Relaxed structures from a DFT study of interstitial C near the interface of SiO2 on 4H-SiC(11-20)

They can include metastable forms and reference structures, such as a clean host or a free molecule. Learned potentials proposed many of the starting structures, and made any amorphous part.

A periodic cell (C81H4O57Si106, charge +1, net moment 1 μB), relaxed in HSE06:
248
Lattice="10.6618 0 0 0 10.0772 0 0.455 0.5969 26.1351" pbc="T T T"
C 8.099 2.12 0.544
Si 2.795 0.163 0.64
C 2.826 2.085 0.597
C 6.409 9.527 0.62
Si 8.112 0.217 0.729
Si 4.569 5.198 0.74
C 4.548 7.085 0.672
C 10.048 7.226 0.75
Si 6.34 7.628 0.676
Si 1.023 2.642 0.781
Si 6.326 2.732 0.787
C 0.932 4.537 0.796
C 6.332 4.601 0.84
Si 9.92 5.357 0.803
C 1.075 9.519 0.762
Si 1.173 7.675 0.9
Si 9.019 2.732 2.148
Si 0.123 0.174 2.233
Si 5.446 0.151 2.171
Si 3.697 2.671 2.196
C 7.27 7.112 2.235
Si 9.045 7.775 2.242
C 3.671 9.621 2.211
C 9.011 9.662 2.242
C 5.459 2.039 2.274
C 0.118 2.058 2.274
C 3.683 4.555 2.257
C 9.025 4.623 2.285
Si 1.91 5.165 2.301
Si 7.249 5.228 2.323
Si 3.717 7.717 2.26
C 1.982 7.035 2.384
C 8.133 2.089 3.733
C 6.356 9.617 3.736
Si 2.799 0.169 3.758
Si 8.126 0.196 3.767
C 2.793 2.06 3.754
Si 1.012 2.681 3.802
Si 6.351 2.683 3.793
C 1.016 4.562 3.831
C 6.348 4.573 3.827
Si 4.578 5.201 3.791
Si 9.911 5.214 3.815
C 4.612 7.1 3.785
C 9.916 7.116 3.792
Si 1.035 7.721 3.83
Si 6.379 7.734 3.772
C 1.026 9.61 3.774
Si 0.134 0.167 5.313
Si 5.464 0.166 5.289
C 0.129 2.057 5.338
C 5.464 2.058 5.329
Si 3.686 2.682 5.301
Si 9.018 2.692 5.297
C 3.688 4.572 5.328
C 9.019 4.579 5.341
Si 1.915 5.202 5.343
Si 7.244 5.207 5.34
C 7.256 7.103 5.318
Si 3.7 7.723 5.312
Si 9.025 7.733 5.319
C 3.689 9.612 5.304
C 9.015 9.624 5.309
C 1.924 7.097 5.355
Si 2.801 0.165 6.843
Si 8.13 0.17 6.842
C 8.129 2.063 6.848
C 4.588 7.097 6.848
Si 6.362 7.724 6.843
C 6.354 9.613 6.839
C 2.798 2.059 6.851
Si 1.021 2.683 6.867
Si 6.352 2.683 6.86
C 1.024 4.571 6.878
C 6.354 4.572 6.874
Si 4.581 5.202 6.855
Si 9.913 5.207 6.862
C 9.918 7.103 6.858
Si 1.031 7.725 6.869
C 1.024 9.613 6.858
C 5.464 2.056 8.408
C 10.794 2.061 8.417
Si 3.686 2.679 8.388
Si 9.019 2.684 8.386
C 3.691 4.568 8.396
C 9.024 4.572 8.396
Si 1.918 5.202 8.4
Si 7.25 5.202 8.392
C 1.925 7.098 8.403
C 7.255 7.097 8.383
Si 3.698 7.721 8.372
Si 9.029 7.724 8.383
C 3.689 9.61 8.39
C 9.019 9.613 8.386
Si 5.465 10.24 8.377
Si 10.796 10.245 8.39
C 2.795 2.052 9.936
C 8.13 2.057 9.934
Si 6.353 2.677 9.941
C 1.031 4.571 9.943
C 6.36 4.566 9.934
Si 4.587 5.196 9.917
Si 9.919 5.201 9.915
C 4.596 7.092 9.901
C 9.929 7.096 9.921
Si 1.036 7.725 9.924
Si 6.372 7.719 9.907
C 1.02 9.615 9.935
C 6.354 9.608 9.923
Si 2.796 10.239 9.924
Si 8.131 10.24 9.915
Si 1.021 2.684 9.955
Si 7.262 5.188 11.448
C 7.29 7.084 11.438
Si 3.705 7.717 11.41
Si 9.058 7.726 11.447
C 5.456 2.053 11.5
C 10.798 2.074 11.531
Si 3.681 2.667 11.465
Si 9.018 2.678 11.465
C 3.692 4.551 11.458
C 9.035 4.565 11.454
Si 1.927 5.205 11.463
C 1.935 7.1 11.461
C 3.684 9.606 11.478
C 9.02 9.613 11.455
Si 5.454 10.239 11.45
Si 10.795 10.254 11.468
C 4.664 7.029 12.879
Si 6.401 7.716 12.934
C 8.091 2.03 13.005
C 2.804 2.057 13.021
Si 6.343 2.666 13.04
C 6.37 4.547 13.008
C 1.068 4.612 13.032
Si 4.6 5.162 12.96
Si 9.941 5.22 12.957
C 9.958 7.104 12.997
Si 1.069 7.752 12.993
C 1.012 9.626 13.009
C 6.33 9.593 12.977
Si 2.783 10.236 13.022
Si 8.105 10.21 12.983
Si 1.047 2.713 13.082
Si 3.82 7.64 14.337
Si 8.998 2.716 14.44
C 9.032 4.596 14.475
Si 1.933 5.342 14.547
Si 7.286 5.253 14.474
C 7.268 7.117 14.494
C 2.055 7.209 14.529
Si 9.034 7.684 14.517
C 3.733 9.466 14.519
C 8.997 9.54 14.475
Si 5.462 10.146 14.536
Si 10.708 10.217 14.505
C 5.44 1.968 14.607
C 10.74 2.035 14.594
Si 3.648 2.692 14.556
C 3.7 4.607 14.58
H 8.512 9.923 15.381
O 4.782 6.978 15.726
H 2.949 2.205 15.761
O 6.374 4.92 15.814
O 0.95 5.058 15.802
O 9.695 6.914 15.847
O 3.132 9.386 15.849
O 6.131 9.351 15.82
Si 10.007 5.306 15.912
O 0.612 9.495 15.852
O 8.487 2.328 15.963
O 0.359 2.432 15.975
C 5.582 2.459 15.982
Si 4.776 5.164 15.977
Si 6.366 7.754 15.976
Si 1.785 8.397 15.983
Si 9.718 2.799 16.945
O 5.884 2.023 17.028
O 9.607 4.418 17.21
O 6.929 7.422 17.442
O 1.629 7.602 17.363
O 4.274 4.955 17.465
O 9.748 2.071 18.342
Si 7.122 8.122 18.931
Si 4.485 4.43 18.993
Si 1.658 7.854 18.968
O 8.542 8.899 18.959
O 5.792 9.017 19.086
O 3.835 2.99 19.199
O 3.205 8.211 19.224
O 6.05 4.385 19.339
O 0.529 8.956 19.314
O 3.852 0.511 19.604
Si 9.309 2.156 19.897
O 1.366 6.543 19.872
Si 4.376 9.11 19.857
O 7.765 2.558 20.031
O 3.737 5.462 19.953
Si 9.754 9.244 20.004
Si 3.3 1.861 20.211
O 7.164 7.114 20.166
O 1.696 1.999 20.263
O 9.592 0.693 20.464
Si 6.86 3.754 20.598
O 10.164 3.223 20.743
Si 2.426 5.776 20.84
Si 0.988 3.003 21.319
O 7.714 4.915 21.301
O 1.736 4.435 21.385
O 9.671 8.441 21.39
O 4.557 8.695 21.403
Si 7.143 6.385 21.61
O 5.852 3.255 21.727
O 3.724 1.924 21.764
O 2.97 6.682 22.068
O 5.622 6.409 22.166
Si 4.38 7.424 22.396
Si 5.01 2.267 22.662
O 8.085 7.029 22.747
O 1.016 2.336 22.798
Si 8.959 8.383 22.836
O 5.874 0.964 23.007
O 7.956 9.599 23.154
Si 7.164 0.686 23.945
O 4.405 7.941 23.917
O 8.062 2.037 23.961
O 4.546 2.965 24.029
O 10.117 8.307 23.969
O 10.034 3.77 24.075
Si 0.856 3.146 24.186
O 2.219 4.033 24.369
O 7.59 4.566 24.465
Si 8.639 3.309 24.776
Si 3.64 3.684 25.137
Si 3.958 8.365 25.398
Si 10.298 8.987 25.418
O 6.469 10.482 25.407
Si 7.768 5.794 25.535
O 7.448 7.413 25.491
O 3.868 9.999 25.507
O 9.146 10.117 25.548
O 4.311 5.108 25.56
O 0.964 9.958 25.555
O 0.764 2.458 25.652
O 9.375 5.645 25.708
O 2.474 7.751 25.72
H 6.006 2.894 25.758
H 1.913 5.533 26.062

A periodic cell (C81H4O57Si106, charge +1, net moment 1 μB), relaxed in HSE06:
248
Lattice="10.6618 0 0 0 10.0772 0 0.455 0.5969 26.1351" pbc="T T T"
C 8.1 2.122 0.546
Si 2.796 0.164 0.64
C 2.825 2.086 0.6
C 6.412 9.529 0.623
Si 8.114 0.218 0.731
Si 4.57 5.198 0.741
C 4.549 7.086 0.674
Si 6.341 7.629 0.678
Si 1.023 2.644 0.784
Si 6.328 2.734 0.789
C 0.933 4.539 0.798
C 6.333 4.604 0.842
Si 9.921 5.359 0.805
C 10.049 7.228 0.753
C 1.076 9.521 0.763
Si 1.173 7.677 0.903
Si 0.124 0.177 2.234
Si 5.447 0.154 2.171
Si 3.697 2.673 2.198
Si 9.019 2.734 2.15
C 7.271 7.114 2.236
Si 9.046 7.778 2.244
C 3.672 9.623 2.21
C 9.013 9.664 2.244
C 5.46 2.041 2.275
C 0.118 2.061 2.276
C 3.683 4.557 2.258
C 9.026 4.625 2.286
Si 1.911 5.168 2.302
Si 7.25 5.231 2.325
Si 3.718 7.719 2.261
C 1.983 7.037 2.386
C 8.133 2.092 3.734
C 6.356 9.62 3.736
Si 2.8 0.172 3.757
Si 8.127 0.199 3.768
C 2.793 2.063 3.754
Si 1.012 2.684 3.803
Si 6.351 2.686 3.793
C 1.017 4.565 3.832
C 6.349 4.576 3.828
Si 4.579 5.204 3.791
Si 9.912 5.218 3.816
C 4.614 7.103 3.786
C 9.917 7.119 3.794
Si 1.036 7.724 3.831
Si 6.38 7.737 3.773
C 1.028 9.613 3.775
Si 0.134 0.171 5.312
Si 5.465 0.17 5.289
C 0.129 2.061 5.337
C 5.464 2.062 5.328
Si 3.686 2.686 5.299
Si 9.018 2.696 5.297
C 3.689 4.575 5.328
C 9.02 4.582 5.341
Si 1.916 5.206 5.344
Si 7.245 5.211 5.341
C 7.257 7.107 5.319
Si 3.701 7.727 5.312
Si 9.026 7.737 5.32
C 3.69 9.615 5.303
C 9.015 9.627 5.309
C 1.925 7.101 5.357
Si 2.801 0.169 6.84
Si 8.13 0.174 6.842
C 2.798 2.063 6.847
C 8.128 2.067 6.846
C 4.589 7.101 6.848
Si 6.362 7.729 6.844
C 6.355 9.617 6.838
Si 1.021 2.688 6.866
Si 6.352 2.687 6.858
C 1.025 4.576 6.879
C 6.355 4.576 6.874
Si 4.582 5.207 6.855
Si 9.914 5.211 6.862
C 9.919 7.107 6.859
Si 1.032 7.729 6.87
C 1.024 9.617 6.857
C 5.462 2.061 8.405
C 10.793 2.065 8.415
Si 3.685 2.684 8.381
Si 9.018 2.69 8.384
C 3.692 4.573 8.396
C 9.025 4.577 8.397
Si 1.919 5.208 8.401
Si 7.251 5.208 8.392
C 1.925 7.103 8.404
C 7.256 7.103 8.384
Si 3.699 7.725 8.373
Si 9.03 7.729 8.384
C 3.689 9.614 8.385
C 9.019 9.618 8.385
Si 5.464 10.244 8.375
Si 10.795 10.249 8.389
C 2.792 2.057 9.923
C 8.127 2.063 9.931
Si 6.353 2.685 9.935
C 1.033 4.576 9.945
C 6.362 4.572 9.934
Si 4.589 5.203 9.918
Si 9.921 5.208 9.916
C 4.597 7.097 9.902
C 9.929 7.102 9.922
Si 1.037 7.73 9.926
Si 6.372 7.725 9.908
C 1.019 9.621 9.934
C 6.353 9.615 9.92
Si 2.795 10.242 9.917
Si 8.13 10.245 9.913
Si 1.018 2.69 9.951
Si 3.677 2.677 11.443
Si 7.265 5.201 11.447
C 7.29 7.095 11.44
Si 3.707 7.716 11.417
Si 5.451 10.243 11.445
C 5.451 2.061 11.493
C 10.789 2.079 11.525
Si 9.013 2.687 11.46
C 3.697 4.559 11.461
C 9.038 4.574 11.455
Si 1.93 5.212 11.467
C 1.935 7.105 11.462
Si 9.06 7.732 11.451
C 3.684 9.606 11.465
C 9.017 9.62 11.453
Si 10.792 10.257 11.468
C 4.658 7.037 12.889
Si 6.397 7.721 12.943
C 2.777 2.042 12.968
C 8.084 2.038 13.003
Si 6.345 2.685 13.019
C 1.08 4.62 13.041
C 6.375 4.559 13.01
Si 4.606 5.174 12.968
Si 9.95 5.23 12.957
C 9.96 7.112 13.001
Si 1.076 7.752 13.001
C 1.009 9.626 13.007
C 6.325 9.608 12.974
Si 2.777 10.227 13.001
Si 8.101 10.216 12.98
Si 1.031 2.721 13.072
Si 8.994 2.727 14.436
Si 3.858 7.657 14.386
Si 3.59 2.649 14.485
C 9.042 4.605 14.471
Si 7.301 5.277 14.468
C 7.264 7.133 14.504
C 2.074 7.217 14.531
Si 9.029 7.692 14.523
C 3.726 9.502 14.5
C 8.994 9.549 14.47
Si 5.464 10.152 14.54
Si 10.704 10.216 14.505
C 5.416 1.993 14.596
C 10.733 2.037 14.592
C 3.703 4.553 14.57
Si 1.948 5.353 14.568
H 8.506 9.928 15.375
H 2.921 2.166 15.711
O 4.777 7.141 15.716
O 6.432 4.896 15.828
O 0.957 5.061 15.814
O 9.7 6.92 15.848
O 3.099 9.447 15.817
O 6.179 9.414 15.819
C 5.544 2.502 15.945
Si 10.012 5.314 15.913
O 0.591 9.485 15.853
O 8.468 2.342 15.957
O 0.344 2.436 15.976
Si 4.85 4.657 16.007
Si 6.309 7.782 15.976
Si 1.79 8.41 15.975
Si 9.702 2.807 16.943
O 5.807 2.113 17.021
O 9.602 4.425 17.208
O 6.921 7.451 17.433
O 1.646 7.619 17.359
O 4.286 4.811 17.472
O 9.714 2.075 18.339
Si 7.129 8.115 18.925
Si 4.495 4.386 19.035
Si 1.675 7.846 18.965
O 8.555 8.885 18.969
O 5.81 9.027 19.115
O 3.227 8.172 19.234
O 3.859 2.95 19.271
O 0.55 8.951 19.323
O 6.064 4.363 19.358
O 3.824 0.476 19.613
Si 9.305 2.146 19.903
O 3.736 5.452 19.939
O 1.368 6.531 19.861
Si 4.384 9.087 19.867
Si 9.771 9.234 20.006
O 7.759 2.53 20.072
O 7.17 7.089 20.153
Si 3.29 1.816 20.255
O 1.69 1.979 20.283
O 9.612 0.685 20.46
Si 6.859 3.734 20.63
O 10.162 3.222 20.736
Si 2.426 5.768 20.832
Si 0.982 2.998 21.322
O 7.71 4.898 21.328
O 1.74 4.424 21.379
O 9.69 8.436 21.395
O 4.56 8.687 21.417
Si 7.146 6.378 21.606
O 5.818 3.245 21.733
O 3.713 1.859 21.806
O 2.973 6.668 22.062
O 5.624 6.4 22.164
Si 4.381 7.412 22.401
Si 5.003 2.243 22.681
O 8.086 7.031 22.74
O 1.007 2.338 22.803
Si 8.969 8.379 22.835
O 5.89 0.955 23.014
O 7.973 9.6 23.155
O 4.402 7.926 23.923
Si 7.181 0.684 23.951
O 8.072 2.039 23.963
O 4.545 2.949 24.044
O 10.12 8.299 23.975
O 10.037 3.781 24.081
Si 0.855 3.151 24.191
O 2.222 4.033 24.369
O 7.591 4.568 24.468
Si 8.643 3.313 24.78
Si 3.639 3.682 25.143
Si 3.958 8.363 25.4
Si 10.299 8.986 25.421
O 6.477 10.483 25.41
Si 7.768 5.796 25.537
O 7.447 7.415 25.491
O 3.87 9.998 25.507
O 9.147 10.118 25.549
O 4.313 5.106 25.561
O 0.964 9.959 25.557
O 0.764 2.46 25.655
O 9.375 5.649 25.711
O 2.473 7.752 25.724
H 6.009 2.895 25.76
H 1.913 5.535 26.062

A periodic cell (C81H4O57Si106), relaxed in HSE06:
248
Lattice="10.6618 0 0 0 10.0772 0 0.455 0.5969 26.1351" pbc="T T T"
C 8.1 2.122 0.548
Si 2.796 0.162 0.641
C 2.824 2.085 0.602
C 6.412 9.528 0.626
Si 8.114 0.217 0.735
Si 4.57 5.198 0.744
C 4.549 7.085 0.675
Si 6.341 7.629 0.681
Si 1.022 2.643 0.784
Si 6.328 2.734 0.791
C 0.932 4.538 0.799
C 6.333 4.604 0.843
Si 9.92 5.359 0.808
C 10.049 7.228 0.755
C 1.075 9.521 0.764
Si 1.174 7.677 0.905
Si 0.124 0.176 2.237
Si 5.447 0.153 2.174
Si 3.696 2.672 2.2
Si 9.019 2.734 2.154
C 7.271 7.113 2.237
Si 9.047 7.777 2.247
C 3.672 9.622 2.21
C 9.013 9.663 2.245
C 5.459 2.041 2.275
C 0.118 2.06 2.275
C 3.683 4.557 2.259
C 9.026 4.625 2.288
Si 1.911 5.167 2.305
Si 7.25 5.23 2.328
Si 3.718 7.719 2.263
C 1.984 7.037 2.386
C 8.132 2.091 3.733
C 6.356 9.62 3.735
Si 2.8 0.171 3.76
Si 8.126 0.199 3.771
C 2.792 2.062 3.752
Si 1.012 2.683 3.806
Si 6.35 2.685 3.795
C 1.017 4.564 3.832
C 6.349 4.575 3.828
Si 4.578 5.203 3.795
Si 9.912 5.217 3.82
C 4.614 7.103 3.786
C 9.917 7.118 3.794
Si 1.036 7.723 3.835
Si 6.38 7.736 3.776
C 1.027 9.613 3.774
Si 0.134 0.17 5.316
Si 5.464 0.169 5.292
C 0.128 2.06 5.336
C 5.463 2.061 5.326
Si 3.685 2.685 5.302
Si 9.017 2.695 5.301
C 3.688 4.575 5.328
C 9.02 4.582 5.341
Si 1.915 5.205 5.348
Si 7.244 5.21 5.346
C 7.256 7.106 5.318
Si 3.701 7.726 5.316
Si 9.026 7.736 5.324
C 3.69 9.615 5.301
C 9.015 9.627 5.308
C 1.925 7.1 5.356
Si 2.8 0.168 6.843
Si 8.129 0.173 6.846
C 2.796 2.062 6.842
C 8.127 2.067 6.844
C 4.589 7.101 6.847
Si 6.362 7.728 6.848
C 6.354 9.616 6.836
Si 1.019 2.687 6.87
Si 6.35 2.686 6.862
C 1.025 4.575 6.879
C 6.355 4.576 6.873
Si 4.582 5.206 6.861
Si 9.913 5.21 6.868
C 9.918 7.106 6.858
Si 1.032 7.728 6.875
C 1.023 9.616 6.855
C 5.461 2.061 8.399
C 10.791 2.065 8.412
Si 3.684 2.684 8.383
Si 9.016 2.689 8.389
C 3.692 4.573 8.395
C 9.024 4.577 8.396
Si 1.919 5.206 8.408
Si 7.249 5.207 8.399
C 1.924 7.102 8.403
C 7.255 7.102 8.382
Si 3.699 7.724 8.379
Si 9.029 7.728 8.389
C 3.688 9.613 8.381
C 9.018 9.617 8.382
Si 5.464 10.244 8.379
Si 10.794 10.248 8.393
C 2.79 2.057 9.913
C 8.125 2.062 9.927
Si 6.348 2.684 9.941
C 1.032 4.575 9.945
C 6.362 4.572 9.933
Si 4.588 5.202 9.928
Si 9.92 5.206 9.923
C 4.596 7.096 9.9
C 9.928 7.101 9.92
Si 1.037 7.728 9.932
Si 6.371 7.724 9.914
C 1.018 9.62 9.932
C 6.351 9.614 9.915
Si 2.795 10.241 9.92
Si 8.128 10.244 9.917
Si 1.017 2.688 9.955
Si 3.678 2.678 11.44
C 7.288 7.093 11.436
Si 3.709 7.714 11.425
C 9.015 9.618 11.449
C 5.451 2.062 11.484
C 10.783 2.078 11.52
Si 9.006 2.685 11.466
C 3.699 4.56 11.462
C 9.036 4.573 11.453
Si 1.933 5.209 11.475
Si 7.259 5.198 11.46
C 1.935 7.103 11.46
Si 9.056 7.731 11.455
C 3.683 9.603 11.457
Si 5.45 10.246 11.45
Si 10.789 10.257 11.472
C 2.764 2.04 12.941
C 4.656 7.037 12.89
Si 6.393 7.725 12.944
C 8.081 2.038 12.997
Si 6.325 2.673 13.049
C 1.08 4.62 13.042
C 6.374 4.557 13.01
Si 4.601 5.167 12.998
Si 9.951 5.228 12.962
C 9.961 7.11 12.996
Si 1.079 7.748 13.007
C 1.008 9.624 13.005
C 6.32 9.608 12.969
Si 2.778 10.232 12.996
Si 8.091 10.216 12.98
Si 1.032 2.722 13.07
Si 8.987 2.727 14.434
Si 3.863 7.676 14.39
Si 3.605 2.629 14.457
C 9.038 4.605 14.468
Si 7.283 5.281 14.483
C 7.266 7.136 14.492
C 2.077 7.215 14.529
Si 9.023 7.692 14.518
C 3.724 9.518 14.487
C 8.993 9.549 14.461
Si 10.701 10.216 14.504
C 5.411 1.992 14.586
C 10.731 2.037 14.589
C 3.713 4.536 14.581
Si 1.98 5.34 14.579
Si 5.466 10.191 14.551
H 8.498 9.926 15.363
H 2.894 2.141 15.659
O 4.766 7.236 15.718
O 6.425 4.95 15.835
O 0.96 5.061 15.81
O 9.701 6.92 15.841
O 6.219 9.425 15.792
O 3.074 9.473 15.797
Si 10.016 5.314 15.902
O 0.573 9.474 15.853
O 8.47 2.343 15.957
O 0.344 2.434 15.975
C 5.45 2.562 16.003
Si 4.904 4.399 16.044
Si 6.303 7.797 15.961
Si 1.79 8.414 15.962
Si 9.699 2.811 16.934
O 5.758 1.946 16.991
O 9.609 4.429 17.205
O 6.931 7.474 17.423
O 1.652 7.631 17.356
O 4.306 4.822 17.473
O 9.714 2.086 18.339
Si 7.137 8.121 18.91
Si 4.506 4.391 19.014
Si 1.686 7.846 18.956
O 8.566 8.891 18.974
O 5.823 9.031 19.137
O 3.236 8.169 19.241
O 3.861 2.963 19.298
O 0.565 8.951 19.332
O 6.071 4.366 19.377
O 3.821 0.475 19.624
Si 9.31 2.151 19.898
O 3.754 5.453 19.945
O 1.379 6.53 19.856
Si 4.391 9.091 19.866
Si 9.783 9.241 20.002
O 7.766 2.523 20.1
O 7.188 7.091 20.142
Si 3.296 1.821 20.255
O 1.693 1.977 20.29
O 9.629 0.692 20.46
Si 6.862 3.733 20.637
O 10.167 3.229 20.735
Si 2.442 5.767 20.821
Si 0.987 3.005 21.316
O 7.715 4.898 21.339
O 1.747 4.429 21.381
O 9.7 8.448 21.399
O 4.558 8.696 21.424
Si 7.153 6.383 21.592
O 3.714 1.859 21.813
O 5.832 3.246 21.757
O 2.978 6.666 22.063
O 5.634 6.411 22.161
Si 4.384 7.414 22.394
Si 5.004 2.242 22.683
O 8.091 7.035 22.734
O 1.006 2.346 22.803
Si 8.972 8.381 22.83
O 5.887 0.951 23.022
O 7.977 9.601 23.161
O 4.403 7.921 23.924
Si 7.181 0.683 23.952
O 8.073 2.037 23.968
O 10.118 8.298 23.978
O 4.544 2.942 24.052
O 10.036 3.784 24.087
Si 0.856 3.154 24.189
O 2.222 4.037 24.373
O 7.591 4.567 24.472
Si 8.642 3.312 24.782
Si 3.639 3.681 25.145
Si 3.959 8.36 25.398
Si 10.299 8.985 25.422
O 6.478 10.482 25.413
Si 7.767 5.797 25.539
O 7.446 7.415 25.493
O 3.869 9.995 25.508
O 4.314 5.105 25.563
O 0.964 9.958 25.557
O 9.148 10.118 25.553
O 0.766 2.46 25.653
O 9.374 5.652 25.713
O 2.473 7.751 25.725
H 6.011 2.897 25.76
H 1.913 5.534 26.064
